Relaxed surfaces of AlCo2C (P4/mmm)

Miller indices refer to the conventional cell with roughly a = 3.6 Å, c = 6.2 Å. A slab's termination, or an adsorbate's site, needn't be the most stable one. Unless it was free, the lattice is the bulk crystal's, which may come from another functional.

A (001) slab (4 Al, 4 C and 8 Co atoms), relaxed in RPBE:
16
Lattice="3.7475 0 0 0 3.7475 0 0 0 24.6121" pbc="T T F"
C 0 0 7.113
Co 1.874 0 7.514
Co 0 1.874 7.514
Al 1.874 1.874 9.237
Al 0 0 9.291
Co 1.874 0 10.942
Co 0 1.874 10.942
C 0 0 11.569
C 0 0 13.044
Co 1.874 0 13.67
Co 0 1.874 13.67
Al 0 0 15.321
Al 1.874 1.874 15.375
Co 1.874 0 17.098
Co 0 1.874 17.098
C 0 0 17.499

A (001) slab with CO2H added as an adsorbate (16 Al, 17 C, 32 Co, 1 H and 2 O atoms), relaxed in RPBE with the first 32 atoms held:
68
Lattice="7.495 0 0 0 7.495 0 0 0 24.6121" pbc="T T F"
C 0 0 5.863
C 3.748 0 5.863
C 0 3.748 5.863
C 3.748 3.748 5.863
Co 1.874 0 6.264
Co 5.621 0 6.264
Co 0 1.874 6.264
Co 3.748 1.874 6.264
Co 1.874 3.748 6.264
Co 5.621 3.748 6.264
Co 0 5.621 6.264
Co 3.748 5.621 6.264
Al 0 0 8.041
Al 3.748 0 8.041
Al 1.874 1.874 7.987
Al 5.621 1.874 7.987
Al 0 3.748 8.041
Al 3.748 3.748 8.041
Al 1.874 5.621 7.987
Al 5.621 5.621 7.987
Co 1.874 0 9.692
Co 5.621 0 9.692
Co 0 1.874 9.692
Co 3.748 1.874 9.692
Co 1.874 3.748 9.692
Co 5.621 3.748 9.692
Co 0 5.621 9.692
Co 3.748 5.621 9.692
C 0 0 10.319
C 3.748 0 10.319
C 0 3.748 10.319
C 3.748 3.748 10.319
C 3.741 0 11.792
C 7.483 0 11.8
C 3.739 3.748 11.792
C 7.481 3.748 11.792
Co 1.858 0 12.419
Co 5.618 0 12.42
Co 3.741 1.872 12.414
Co 7.479 1.867 12.42
Co 1.862 3.748 12.409
Co 5.612 3.748 12.418
Co 3.741 5.623 12.414
Co 7.479 5.628 12.42
Al 3.753 0 14.058
Al 7.468 0 14.142
Al 1.859 1.872 14.107
Al 5.614 1.869 14.137
Al 3.738 3.748 14.061
Al 7.485 3.748 14.06
Al 1.859 5.623 14.107
Al 5.614 5.626 14.137
Co 1.879 0 15.78
Co 0.007 1.879 15.822
Co 3.723 1.877 15.832
Co 1.864 3.748 15.829
Co 5.613 3.748 15.84
Co 0.007 5.616 15.822
Co 3.723 5.618 15.832
Co 5.594 0 15.868
C 3.706 0 16.222
C 3.735 3.748 16.237
C 7.49 3.748 16.232
C 0.042 0 16.532
C 7.271 0 18.022
H 1.649 0 18.4
O 6.11 0 18.43
O 0.804 0 18.896

A (001) slab with CO2H added as an adsorbate (16 Al, 17 C, 32 Co, 1 H and 2 O atoms), relaxed in RPBE with the first 32 atoms held:
68
Lattice="7.495 0 0 0 7.495 0 0 0 24.6121" pbc="T T F"
C 0 0 5.863
C 3.748 0 5.863
C 0 3.748 5.863
C 3.748 3.748 5.863
Co 1.874 0 6.264
Co 5.621 0 6.264
Co 0 1.874 6.264
Co 3.748 1.874 6.264
Co 1.874 3.748 6.264
Co 5.621 3.748 6.264
Co 0 5.621 6.264
Co 3.748 5.621 6.264
Al 0 0 8.041
Al 3.748 0 8.041
Al 1.874 1.874 7.987
Al 5.621 1.874 7.987
Al 0 3.748 8.041
Al 3.748 3.748 8.041
Al 1.874 5.621 7.987
Al 5.621 5.621 7.987
Co 1.874 0 9.692
Co 5.621 0 9.692
Co 0 1.874 9.692
Co 3.748 1.874 9.692
Co 1.874 3.748 9.692
Co 5.621 3.748 9.692
Co 0 5.621 9.692
Co 3.748 5.621 9.692
C 0 0 10.319
C 3.748 0 10.319
C 0 3.748 10.319
C 3.748 3.748 10.319
C 0 0.743 11.616
C 3.748 0.733 11.61
C 0 4.481 11.608
C 3.748 4.473 11.613
Co 0 2.602 12.233
Co 3.748 2.594 12.236
Co 3.748 6.344 12.226
Co 0 6.353 12.218
Co 1.869 0.764 12.256
Co 5.626 0.764 12.256
Co 1.873 4.495 12.26
Co 5.622 4.495 12.26
Al 3.748 0.745 13.915
Al 0 4.47 13.897
Al 3.748 4.485 13.916
Al 0 0.773 13.974
Al 1.862 2.615 14.016
Al 5.633 2.615 14.016
Al 1.869 6.381 13.961
Al 5.626 6.381 13.961
Co 0 6.375 15.634
Co 1.874 0.725 15.69
Co 5.621 0.725 15.69
Co 3.748 2.618 15.711
Co 1.87 4.514 15.677
Co 5.625 4.514 15.677
Co 3.748 6.363 15.687
Co 0 2.586 15.863
C 0 4.534 16.024
C 3.748 0.736 16.09
C 3.748 4.499 16.094
C 0 0.674 16.433
O 0 0.49 17.909
O 0 2.744 18.168
C 0 1.608 18.633
H 0 1.388 19.714

A (001) slab with CO2H added as an adsorbate (16 Al, 17 C, 32 Co, 1 H and 2 O atoms), relaxed in RPBE with the first 32 atoms held:
68
Lattice="7.495 0 0 0 7.495 0 0 0 24.6121" pbc="T T F"
C 0 0 5.863
C 3.748 0 5.863
C 0 3.748 5.863
C 3.748 3.748 5.863
Co 1.874 0 6.264
Co 5.621 0 6.264
Co 0 1.874 6.264
Co 3.748 1.874 6.264
Co 1.874 3.748 6.264
Co 5.621 3.748 6.264
Co 0 5.621 6.264
Co 3.748 5.621 6.264
Al 0 0 8.041
Al 3.748 0 8.041
Al 1.874 1.874 7.987
Al 5.621 1.874 7.987
Al 0 3.748 8.041
Al 3.748 3.748 8.041
Al 1.874 5.621 7.987
Al 5.621 5.621 7.987
Co 1.874 0 9.692
Co 5.621 0 9.692
Co 0 1.874 9.692
Co 3.748 1.874 9.692
Co 1.874 3.748 9.692
Co 5.621 3.748 9.692
Co 0 5.621 9.692
Co 3.748 5.621 9.692
C 0 0 10.319
C 3.748 0 10.319
C 0 3.748 10.319
C 3.748 3.748 10.319
C 3.048 3.049 11.448
C 6.802 3.056 11.449
C 3.054 6.805 11.454
C 6.808 6.805 11.454
Co 3.05 1.206 12.115
Co 6.814 1.207 12.132
Co 1.203 3.055 12.129
Co 4.952 3.051 12.111
Co 3.049 4.947 12.11
Co 6.819 4.952 12.124
Co 1.204 6.811 12.124
Co 4.954 6.81 12.115
Al 6.822 3.04 13.79
Al 3.037 3.054 13.795
Al 4.922 4.934 13.825
Al 3.052 6.809 13.798
Al 6.806 6.828 13.798
Al 1.175 1.188 13.925
Al 4.934 1.18 13.873
Al 1.182 4.923 13.877
Co 4.912 3.078 15.54
Co 6.771 4.932 15.542
Co 3.079 1.179 15.583
Co 3.066 4.929 15.574
Co 1.171 6.772 15.585
Co 4.915 6.78 15.575
Co 6.802 1.183 15.803
Co 1.164 3.039 15.802
C 3.084 3.061 15.94
C 6.743 3.1 15.902
C 6.784 6.759 15.942
C 3.05 6.796 15.981
O 7.002 1.22 17.881
O 1.13 2.841 17.882
C 0.328 2.021 18.422
H 0.352 1.996 19.532

A (001) slab (16 Al, 16 C and 32 Co atoms), relaxed in RPBE with the first 32 atoms held:
64
Lattice="7.495 0 0 0 7.495 0 0 0 24.6121" pbc="T T F"
C 0 0 5.863
C 3.748 0 5.863
C 0 3.748 5.863
C 3.748 3.748 5.863
Co 1.874 0 6.264
Co 5.621 0 6.264
Co 0 1.874 6.264
Co 3.748 1.874 6.264
Co 1.874 3.748 6.264
Co 5.621 3.748 6.264
Co 0 5.621 6.264
Co 3.748 5.621 6.264
Al 0 0 8.041
Al 3.748 0 8.041
Al 1.874 1.874 7.987
Al 5.621 1.874 7.987
Al 0 3.748 8.041
Al 3.748 3.748 8.041
Al 1.874 5.621 7.987
Al 5.621 5.621 7.987
Co 1.874 0 9.692
Co 5.621 0 9.692
Co 0 1.874 9.692
Co 3.748 1.874 9.692
Co 1.874 3.748 9.692
Co 5.621 3.748 9.692
Co 0 5.621 9.692
Co 3.748 5.621 9.692
C 0 0 10.319
C 3.748 0 10.319
C 0 3.748 10.319
C 3.748 3.748 10.319
C 3.045 3.05 11.448
C 6.792 3.051 11.448
C 3.046 6.798 11.448
C 6.793 6.799 11.449
Co 3.048 1.2 12.116
Co 6.797 1.2 12.116
Co 1.195 3.052 12.114
Co 4.943 3.052 12.115
Co 3.048 4.946 12.116
Co 6.797 4.947 12.117
Co 1.195 6.8 12.116
Co 4.943 6.8 12.117
Al 3.048 3.052 13.802
Al 6.797 3.051 13.803
Al 3.049 6.799 13.802
Al 6.797 6.8 13.803
Al 1.172 1.176 13.869
Al 4.92 1.176 13.869
Al 1.173 4.924 13.869
Al 4.92 4.923 13.869
Co 3.043 1.17 15.593
Co 6.791 1.17 15.594
Co 1.169 3.045 15.594
Co 4.916 3.045 15.591
Co 3.043 4.918 15.593
Co 6.792 4.918 15.591
Co 1.169 6.794 15.593
Co 4.915 6.793 15.593
C 3.043 3.045 15.981
C 6.791 3.044 15.981
C 3.043 6.792 15.982
C 6.791 6.792 15.982

A (001) slab (16 Al, 16 C and 32 Co atoms), relaxed in RPBE with the first 32 atoms held:
64
Lattice="7.495 0 0 0 7.495 0 0 0 24.6121" pbc="T T F"
C 0 0 5.863
C 3.748 0 5.863
C 0 3.748 5.863
C 3.748 3.748 5.863
Co 1.874 0 6.264
Co 5.621 0 6.264
Co 0 1.874 6.264
Co 3.748 1.874 6.264
Co 1.874 3.748 6.264
Co 5.621 3.748 6.264
Co 0 5.621 6.264
Co 3.748 5.621 6.264
Al 0 0 8.041
Al 3.748 0 8.041
Al 1.874 1.874 7.987
Al 5.621 1.874 7.987
Al 0 3.748 8.041
Al 3.748 3.748 8.041
Al 1.874 5.621 7.987
Al 5.621 5.621 7.987
Co 1.874 0 9.692
Co 5.621 0 9.692
Co 0 1.874 9.692
Co 3.748 1.874 9.692
Co 1.874 3.748 9.692
Co 5.621 3.748 9.692
Co 0 5.621 9.692
Co 3.748 5.621 9.692
C 0 0 10.319
C 3.748 0 10.319
C 0 3.748 10.319
C 3.748 3.748 10.319
C 0 0.719 11.617
C 3.748 0.719 11.617
C 0 4.467 11.617
C 3.748 4.467 11.617
Co 0 2.584 12.241
Co 3.748 2.584 12.241
Co 0 6.331 12.241
Co 3.748 6.331 12.241
Co 1.874 0.742 12.268
Co 5.621 0.742 12.268
Co 1.874 4.49 12.268
Co 5.621 4.49 12.268
Al 0 0.733 13.928
Al 3.748 0.733 13.928
Al 0 4.481 13.928
Al 3.748 4.48 13.928
Al 1.874 2.615 13.987
Al 5.621 2.615 13.987
Al 1.874 6.362 13.988
Al 5.621 6.362 13.988
Co 1.874 0.746 15.708
Co 5.621 0.746 15.708
Co 0 2.62 15.715
Co 3.748 2.62 15.714
Co 1.873 4.493 15.707
Co 5.622 4.493 15.707
Co 0 6.368 15.716
Co 3.748 6.367 15.715
C 0 0.746 16.107
C 3.748 0.745 16.107
C 0 4.493 16.107
C 3.748 4.493 16.107

A (001) slab with CO2H added as an adsorbate (16 Al, 17 C, 32 Co, 1 H and 2 O atoms), relaxed in RPBE with the first 32 atoms held:
68
Lattice="7.495 0 0 0 7.495 0 0 0 24.6121" pbc="T T F"
C 0 0 5.863
C 3.748 0 5.863
C 0 3.748 5.863
C 3.748 3.748 5.863
Co 1.874 0 6.264
Co 5.621 0 6.264
Co 0 1.874 6.264
Co 3.748 1.874 6.264
Co 1.874 3.748 6.264
Co 5.621 3.748 6.264
Co 0 5.621 6.264
Co 3.748 5.621 6.264
Al 0 0 8.041
Al 3.748 0 8.041
Al 1.874 1.874 7.987
Al 5.621 1.874 7.987
Al 0 3.748 8.041
Al 3.748 3.748 8.041
Al 1.874 5.621 7.987
Al 5.621 5.621 7.987
Co 1.874 0 9.692
Co 5.621 0 9.692
Co 0 1.874 9.692
Co 3.748 1.874 9.692
Co 1.874 3.748 9.692
Co 5.621 3.748 9.692
Co 0 5.621 9.692
Co 3.748 5.621 9.692
C 0 0 10.319
C 3.748 0 10.319
C 0 3.748 10.319
C 3.748 3.748 10.319
C 3.038 0.709 11.448
C 6.787 0.707 11.442
C 3.037 4.457 11.44
C 6.789 4.454 11.442
Co 1.193 0.704 12.1
Co 4.932 0.702 12.108
Co 3.039 2.556 12.104
Co 6.792 2.557 12.104
Co 1.189 4.453 12.107
Co 4.936 4.454 12.098
Co 3.04 6.31 12.105
Co 6.792 6.306 12.103
Al 6.804 0.706 13.783
Al 3.04 4.453 13.786
Al 6.789 4.454 13.791
Al 3.023 0.707 13.864
Al 1.169 2.577 13.877
Al 4.907 2.579 13.851
Al 1.17 6.334 13.877
Al 4.906 6.333 13.852
Co 4.917 0.711 15.521
Co 1.148 0.711 15.592
Co 3.049 2.583 15.561
Co 6.769 2.588 15.575
Co 1.162 4.459 15.583
Co 4.906 4.459 15.573
Co 3.049 6.336 15.562
Co 6.771 6.332 15.575
C 6.756 0.712 15.947
C 3.038 4.459 15.956
C 6.779 4.46 15.967
C 3.078 0.712 16.286
C 2.844 0.71 17.787
H 4.733 0.708 18.106
O 1.7 0.71 18.231
O 3.903 0.708 18.628

A (001) slab with CO2H added as an adsorbate (16 Al, 17 C, 32 Co, 1 H and 2 O atoms), relaxed in RPBE with the first 32 atoms held:
68
Lattice="7.495 0 0 0 7.495 0 0 0 24.6121" pbc="T T F"
C 0 0 5.863
C 3.748 0 5.863
C 0 3.748 5.863
C 3.748 3.748 5.863
Co 1.874 0 6.264
Co 5.621 0 6.264
Co 0 1.874 6.264
Co 3.748 1.874 6.264
Co 1.874 3.748 6.264
Co 5.621 3.748 6.264
Co 0 5.621 6.264
Co 3.748 5.621 6.264
Al 0 0 8.041
Al 3.748 0 8.041
Al 1.874 1.874 7.987
Al 5.621 1.874 7.987
Al 0 3.748 8.041
Al 3.748 3.748 8.041
Al 1.874 5.621 7.987
Al 5.621 5.621 7.987
Co 1.874 0 9.692
Co 5.621 0 9.692
Co 0 1.874 9.692
Co 3.748 1.874 9.692
Co 1.874 3.748 9.692
Co 5.621 3.748 9.692
Co 0 5.621 9.692
Co 3.748 5.621 9.692
C 0 0 10.319
C 3.748 0 10.319
C 0 3.748 10.319
C 3.748 3.748 10.319
C 3.039 0.711 11.448
C 6.787 0.71 11.441
C 6.79 4.449 11.445
C 3.039 4.458 11.438
Co 1.192 0.712 12.103
Co 4.931 0.711 12.104
Co 3.043 2.56 12.101
Co 6.789 2.556 12.111
Co 1.19 4.445 12.11
Co 4.937 4.445 12.108
Co 3.045 6.31 12.099
Co 6.788 6.306 12.098
Al 3.041 0.73 13.848
Al 6.79 0.707 13.79
Al 3.042 4.433 13.772
Al 6.789 4.447 13.79
Al 1.17 6.337 13.846
Al 4.908 6.337 13.847
Al 1.179 2.571 13.895
Al 4.9 2.571 13.894
Co 3.036 6.336 15.519
Co 1.164 0.686 15.57
Co 4.906 0.686 15.571
Co 6.783 2.578 15.59
Co 1.165 4.47 15.561
Co 4.903 4.469 15.561
Co 6.784 6.324 15.566
Co 3.035 2.549 15.714
C 3.036 4.489 15.903
C 6.783 0.696 15.962
C 6.782 4.457 15.966
C 3.035 0.644 16.319
O 3.035 0.453 17.785
O 3.04 2.704 18.113
C 3.039 1.558 18.54
H 3.042 1.297 19.613
